Relaxed crystal structures

Sr2Hf3O8 (C2/m), relaxed in r2SCAN0:
{"group": "C2/m", "cell": {"a": 11.818, "b": 6.498, "c": 5.438, "beta": 110.73}, "sites": [["Sr", "4i", 0.28, 0, 0.8411], ["Hf", "2a", 0, 0, 0], ["Hf", "4h", 0, 0.2627, 0.5], ["O", "4i", 0.0955, 0, 0.407], ["O", "4i", 0.3973, 0, 0.545], ["O", "8j", 0.1025, 0.2166, 0.8908]]}

K2Hf3O6(O2) (P21/m), relaxed in r2SCAN0:
{"group": "P2_1/m", "cell": {"a": 9.94, "b": 4.035, "c": 9.659, "beta": 100.6}, "sites": [["K", "2e", 0.3185, 0.75, 0.386], ["K", "2e", 0.4907, 0.75, 0.8697], ["Hf", "2e", 0.0186, 0.25, 0.29], ["Hf", "2e", 0.2403, 0.25, 0.676], ["Hf", "2e", 0.1337, 0.25, 0.9855], ["O", "2e", 0.1857, 0.25, 0.1929], ["O", "2e", 0.1217, 0.25, 0.4755], ["O", "2e", 0.3006, 0.25, 0.9088], ["O", "2e", 0.0333, 0.25, 0.7542], ["O", "2e", 0.8058, 0.25, 0.3117], ["O", "2e", 0.9237, 0.25, 0.0435], ["O", "2e", 0.4511, 0.25, 0.7084], ["O", "2e", 0.3926, 0.25, 0.5595]]}

K2Hf3O6(O2) (P-1), relaxed in r2SCAN0:
{"group": "P-1", "cell": {"a": 8.481, "b": 8.526, "c": 7.608, "alpha": 104.19, "beta": 107.44, "gamma": 119.92}, "sites": [["K", "2i", 0.1922, 0.1936, 0.4314], ["K", "2i", 0.8104, 0.3182, 0.5038], ["Hf", "2i", 0.2782, 0.8601, 0.0087], ["Hf", "2i", 0.4182, 0.2799, -0.0025], ["Hf", "2i", 0.1455, 0.4228, 0.0048], ["O", "2i", 0.0389, 0.3233, 0.1898], ["O", "2i", 0.8638, 0.7919, 0.1875], ["O", "2i", 0.4644, 0.552, 0.1637], ["O", "2i", 0.6119, 0.9785, 0.1527], ["O", "2i", 0.1747, 0.7039, 0.1657], ["O", "2i", 0.743, 0.3959, 0.1407], ["O", "2i", 0.443, 0.1818, 0.2432], ["O", "2i", 0.2264, 0.0853, 0.0966]]}

Cs2Hf3O6(O2) (P21/m), relaxed in r2SCAN0:
{"group": "P2_1/m", "cell": {"a": 12.767, "b": 4.043, "c": 9.584, "beta": 106.33}, "sites": [["Cs", "2e", 0.2745, 0.75, 0.8092], ["Cs", "2e", 0.4112, 0.75, 0.2969], ["Hf", "2e", 0.0108, 0.25, 0.7101], ["Hf", "2e", 0.2007, 0.25, 0.4406], ["Hf", "2e", 0.1041, 0.25, 0.0793], ["O", "2e", 0.141, 0.25, 0.8927], ["O", "2e", 0.1032, 0.25, 0.585], ["O", "2e", 0.2374, 0.25, 0.2349], ["O", "2e", 0.0291, 0.25, 0.2669], ["O", "2e", 0.8403, 0.25, 0.5894], ["O", "2e", 0.9373, 0.25, 0.9186], ["O", "2e", 0.3688, 0.25, 0.5003], ["O", "2e", 0.3315, 0.25, 0.6301]]}

K2Hf3O6(O2) (P21/m), relaxed in r2SCAN0:
{"group": "P2_1/m", "cell": {"a": 12.104, "b": 4.011, "c": 9.484, "beta": 105.82}, "sites": [["K", "2e", 0.2518, 0.75, 0.7629], ["K", "2e", 0.4082, 0.75, 0.3188], ["Hf", "2e", 0.0092, 0.25, 0.711], ["Hf", "2e", 0.2111, 0.25, 0.4414], ["Hf", "2e", 0.1138, 0.25, 0.0767], ["O", "2e", 0.1519, 0.25, 0.8875], ["O", "2e", 0.1039, 0.25, 0.5808], ["O", "2e", 0.2531, 0.25, 0.2349], ["O", "2e", 0.0322, 0.25, 0.2652], ["O", "2e", 0.8303, 0.25, 0.5888], ["O", "2e", 0.9348, 0.25, 0.9197], ["O", "2e", 0.3859, 0.25, 0.5094], ["O", "2e", 0.3417, 0.25, 0.6381]]}

Cs2Hf3O6(O2) (Immm), relaxed in r2SCAN0:
{"group": "Immm", "cell": {"a": 30.929, "b": 4.038, "c": 17.551}, "sites": [["Cs", "8m", 0.4128, 0, 0.2233], ["Cs", "4e", 0.3035, 0, 0], ["Cs", "4j", 0.5, 0, 0.3955], ["Hf", "8m", 0.2826, 0, 0.3916], ["Hf", "8m", 0.2054, 0, 0.26], ["Hf", "8m", 0.131, 0, 0.1092], ["O", "8m", 0.2169, 0, 0.3705], ["O", "4e", 0.1472, 0, 0], ["O", "4f", 0.2304, 0.5, 0], ["O", "8m", 0.1447, 0, 0.2416], ["O", "8m", 0.2089, 0, 0.132], ["O", "8m", 0.3508, 0, 0.3803], ["O", "8m", 0.2798, 0, 0.2622], ["O", "8m", 0.0695, 0, 0.1616], ["O", "8m", 0.0677, 0, 0.0782]]}

Cs2Hf3O6(O2) (P21/m), relaxed in r2SCAN0:
{"group": "P2_1/m", "cell": {"a": 16.804, "b": 4.049, "c": 17.546, "beta": 110.7}, "sites": [["Cs", "2e", 0.3235, 0.75, 0.1372], ["Cs", "2e", 0.3249, 0.75, 0.5865], ["Cs", "2e", 0.1059, 0.75, 0.2855], ["Cs", "2e", 0.4526, 0.75, 0.8969], ["Hf", "2e", 0.9355, 0.25, 0.1196], ["Hf", "2e", 0.9364, 0.25, 0.3369], ["Hf", "2e", 0.0878, 0.25, 0.0399], ["Hf", "2e", 0.0879, 0.25, 0.5198], ["Hf", "2e", 0.2337, 0.25, 0.9397], ["Hf", "2e", 0.2325, 0.25, 0.7188], ["O", "2e", 0.0646, 0.25, 0.1425], ["O", "2e", 0.0654, 0.25, 0.4016], ["O", "2e", 0.2037, 0.25, 0.8196], ["O", "2e", 0.9612, 0.25, 0.2368], ["O", "2e", 0.2071, 0.25, 0.0622], ["O", "2e", 0.2072, 0.25, 0.579], ["O", "2e", 0.0818, 0.25, 0.9096], ["O", "2e", 0.0809, 0.25, 0.6458], ["O", "2e", 0.8013, 0.25, 0.0629], ["O", "2e", 0.8023, 0.25, 0.3022], ["O", "2e", 0.9412, 0.25, 0.9923], ["O", "2e", 0.9413, 0.25, 0.4678], ["O", "2e", 0.3532, 0.25, 0.0332], ["O", "2e", 0.3541, 0.25, 0.7092], ["O", "2e", 0.3603, 0.25, 0.9528], ["O", "2e", 0.3565, 0.25, 0.7929]]}

Na2Hf3O6(O2) (P21/m), relaxed in r2SCAN0:
{"group": "P2_1/m", "cell": {"a": 11.654, "b": 3.955, "c": 9.403, "beta": 109.14}, "sites": [["Na", "2e", 0.2591, 0.75, 0.762], ["Na", "2e", 0.391, 0.75, 0.3381], ["Hf", "2e", 0.0099, 0.25, 0.7126], ["Hf", "2e", 0.2239, 0.25, 0.462], ["Hf", "2e", 0.1241, 0.25, 0.0854], ["O", "2e", 0.1629, 0.25, 0.8963], ["O", "2e", 0.1057, 0.25, 0.5843], ["O", "2e", 0.2722, 0.25, 0.2579], ["O", "2e", 0.0363, 0.25, 0.266], ["O", "2e", 0.8184, 0.25, 0.5768], ["O", "2e", 0.9311, 0.25, 0.9159], ["O", "2e", 0.4077, 0.25, 0.5593], ["O", "2e", 0.3488, 0.25, 0.6756]]}

Mg2Hf3O8 (P4332), relaxed in r2SCAN0:
{"group": "P4_332", "cell": {"a": 8.699}, "sites": [["Mg", "8c", -0.0176, -0.0176, -0.0176], ["Hf", "12d", 0.125, 0.3502, 0.8998], ["O", "8c", 0.4007, 0.4007, 0.4007], ["O", "24e", 0.126, 0.1411, 0.3894]]}

K2Hf3O6(O2) (Pmmn), relaxed in r2SCAN0:
{"group": "Pmmn", "origin": 2, "cell": {"a": 4.028, "b": 17.134, "c": 13.011}, "sites": [["K", "4e", 0.25, 0.4664, 0.6219], ["K", "2a", 0.25, 0.25, 0.9114], ["K", "2b", 0.25, 0.75, 0.5565], ["Hf", "4e", 0.25, 0.6387, 0.9122], ["Hf", "4e", 0.25, 0.5163, 0.1075], ["Hf", "4e", 0.25, 0.369, 0.2928], ["O", "4e", 0.25, 0.6277, 0.0697], ["O", "2a", 0.25, 0.25, 0.2822], ["O", "2b", 0.25, 0.75, 0.9331], ["O", "4e", 0.25, 0.5011, 0.251], ["O", "4e", 0.25, 0.3833, 0.1099], ["O", "4e", 0.25, 0.6276, 0.7491], ["O", "4e", 0.25, 0.5091, 0.9282], ["O", "4e", 0.25, 0.4313, 0.4267], ["O", "4e", 0.25, 0.3483, 0.4508]]}

K2Hf3O6(O2) (P21/m), relaxed in r2SCAN0:
{"group": "P2_1/m", "cell": {"a": 11.824, "b": 4.047, "c": 9.645, "beta": 107.15}, "sites": [["K", "2e", 0.2687, 0.75, 0.7654], ["K", "2e", 0.411, 0.75, 0.3455], ["Hf", "2e", 0.0202, 0.25, 0.7266], ["Hf", "2e", 0.2038, 0.25, 0.4455], ["Hf", "2e", 0.1168, 0.25, 0.0854], ["O", "2e", 0.1664, 0.25, 0.9091], ["O", "2e", 0.122, 0.25, 0.6039], ["O", "2e", 0.2559, 0.25, 0.2539], ["O", "2e", 0.0216, 0.25, 0.2591], ["O", "2e", 0.8481, 0.25, 0.593], ["O", "2e", 0.9358, 0.25, 0.9176], ["O", "4f", 0.3629, 0.0688, 0.5761]]}

K2Hf3O6(O2) (P21/m), relaxed in r2SCAN0:
{"group": "P2_1/m", "cell": {"a": 9.759, "b": 4.04, "c": 9.846, "beta": 100.63}, "sites": [["K", "2e", 0.3352, 0.75, 0.4003], ["K", "2e", 0.4977, 0.75, 0.8644], ["Hf", "2e", 0.0353, 0.25, 0.2822], ["Hf", "2e", 0.2275, 0.25, 0.67], ["Hf", "2e", 0.1348, 0.25, 0.9776], ["O", "2e", 0.2021, 0.25, 0.1781], ["O", "2e", 0.1478, 0.25, 0.4638], ["O", "2e", 0.3002, 0.25, 0.8926], ["O", "2e", 0.0184, 0.25, 0.7553], ["O", "2e", 0.8344, 0.25, 0.3196], ["O", "2e", 0.927, 0.25, 0.0472], ["O", "4f", 0.4167, 0.0695, 0.6415]]}
